Relaxed crystal structures

La2C2Cl (C2/c), relaxed in r2SCAN:
{"group": "C2/c", "cell": {"a": 14.966, "b": 4.23, "c": 6.799, "beta": 101.52}, "sites": [["La", "8f", 0.1483, 0.2019, 0.1535], ["C", "8f", 0.2225, 0.3621, 0.5276], ["Cl", "4e", 0, 0.7116, 0.25]]}

Y2C2I (C2/c), relaxed in r2SCAN:
{"group": "C2/c", "cell": {"a": 15.126, "b": 4.189, "c": 6.691, "beta": 101.06}, "sites": [["Y", "8f", 0.1655, 0.1937, 0.1539], ["C", "8f", 0.2246, 0.3727, 0.526], ["I", "4e", 0, 0.7424, 0.25]]}

Sr2C2I (C2/c), relaxed in r2SCAN:
{"group": "C2/c", "cell": {"a": 15.768, "b": 4.484, "c": 7.512, "beta": 101.59}, "sites": [["Sr", "8f", 0.1544, 0.1868, 0.1438], ["C", "8f", 0.2295, 0.3562, 0.5301], ["I", "4e", 0, 0.7158, 0.25]]}

Sr2C2I (C2/m), relaxed in r2SCAN:
{"group": "C2/m", "cell": {"a": 7.858, "b": 4.175, "c": 8.429, "beta": 111.93}, "sites": [["Sr", "4i", 0.7916, 0, 0.3088], ["C", "4i", 0.5489, 0, 0.4533], ["I", "2a", 0, 0, 0]]}

La2C2Cl (C2/m), relaxed in r2SCAN:
{"group": "C2/m", "cell": {"a": 7.604, "b": 3.907, "c": 7.752, "beta": 113.68}, "sites": [["La", "4i", 0.7786, 0, 0.298], ["C", "4i", 0.556, 0, 0.4508], ["Cl", "2a", 0, 0, 0]]}

La2C2I (P3121), relaxed in r2SCAN:
{"group": "P3_121", "cell": {"a": 4.194, "c": 23.757}, "sites": [["La", "6c", 0.9026, 0.2537, 0.3943], ["C", "6c", 0.1986, 0.8462, 0.3491], ["I", "3b", 0.4456, 0, "5/6"]]}

La2C2I (P3121), relaxed in PBEsol:
{"group": "P3_121", "cell": {"a": 4.112, "c": 23.418}, "sites": [["La", "6c", 0.8921, 0.2427, 0.3955], ["C", "6c", 0.1925, 0.844, 0.3496], ["I", "3b", 0.4546, 0, "5/6"]]}

La2C2I (C2/c), relaxed in r2SCAN:
{"group": "C2/c", "cell": {"a": 7.09, "b": 4.407, "c": 16.189, "beta": 105.45}, "sites": [["La", "8f", 0.2366, 0.5494, 0.0895], ["C", "8f", 0.0492, 0.1203, 0.0208], ["I", "4e", 0, 0.5709, 0.25]]}

La2C2Cl (P3121), relaxed in r2SCAN:
{"group": "P3_121", "cell": {"a": 4.092, "c": 21.633}, "sites": [["La", "6c", 0.8913, 0.2446, 0.4025], ["C", "6c", 0.1934, 0.8493, 0.3523], ["Cl", "3b", 0.4598, 0, "5/6"]]}

La2C2Te (P3121), relaxed in PBEsol:
{"group": "P3_121", "cell": {"a": 4.233, "c": 21.912}, "sites": [["La", "6c", 0.9027, 0.2456, 0.4014], ["C", "6c", 0.2006, 0.8424, 0.3477], ["Te", "3b", 0.4376, 0, "5/6"]]}

Ac2C2I (P3121), relaxed in PBEsol:
{"group": "P3_121", "cell": {"a": 4.245, "c": 24.225}, "sites": [["Ac", "6c", 0.895, 0.2458, 0.3965], ["C", "6c", 0.1955, 0.8476, 0.3488], ["I", "3b", 0.4519, 0, "5/6"]]}

La2C2I (C2/c), relaxed in r2SCAN:
{"group": "C2/c", "cell": {"a": 4.337, "b": 7.057, "c": 15.822, "beta": 94.98}, "sites": [["La", "8f", 0.4715, 0.1801, 0.0914], ["C", "8f", 0.8903, 0.0358, 0.0229], ["I", "4e", 0, 0.3468, 0.25]]}

La2C2I (P-1), relaxed in r2SCAN:
{"group": "P-1", "cell": {"a": 4.091, "b": 4.236, "c": 23.516, "alpha": 92.28, "beta": 86.82, "gamma": 116.53}, "sites": [["La", "2i", 0.242, 0.6276, 0.0612], ["La", "2i", 0.3766, 0.1683, 0.3929], ["La", "2i", 0.1404, 0.6097, 0.2736], ["C", "2i", 0.8425, 0.9177, 0.0153], ["C", "2i", 0.6728, 0.7353, 0.3473], ["C", "2i", 0.8439, 0.0432, 0.3195], ["I", "2i", 0.5164, 0.2743, 0.167], ["I", "1g", 0, 0.5, 0.5]]}

La2C2I (Pnma), relaxed in r2SCAN:
{"group": "Pnma", "cell": {"a": 6.978, "b": 15.84, "c": 4.385}, "sites": [["La", "8d", 0.6921, 0.0903, 0.9553], ["C", "8d", 0.0361, 0.0235, 0.1157], ["I", "4c", 0.8499, 0.25, 0.4674]]}
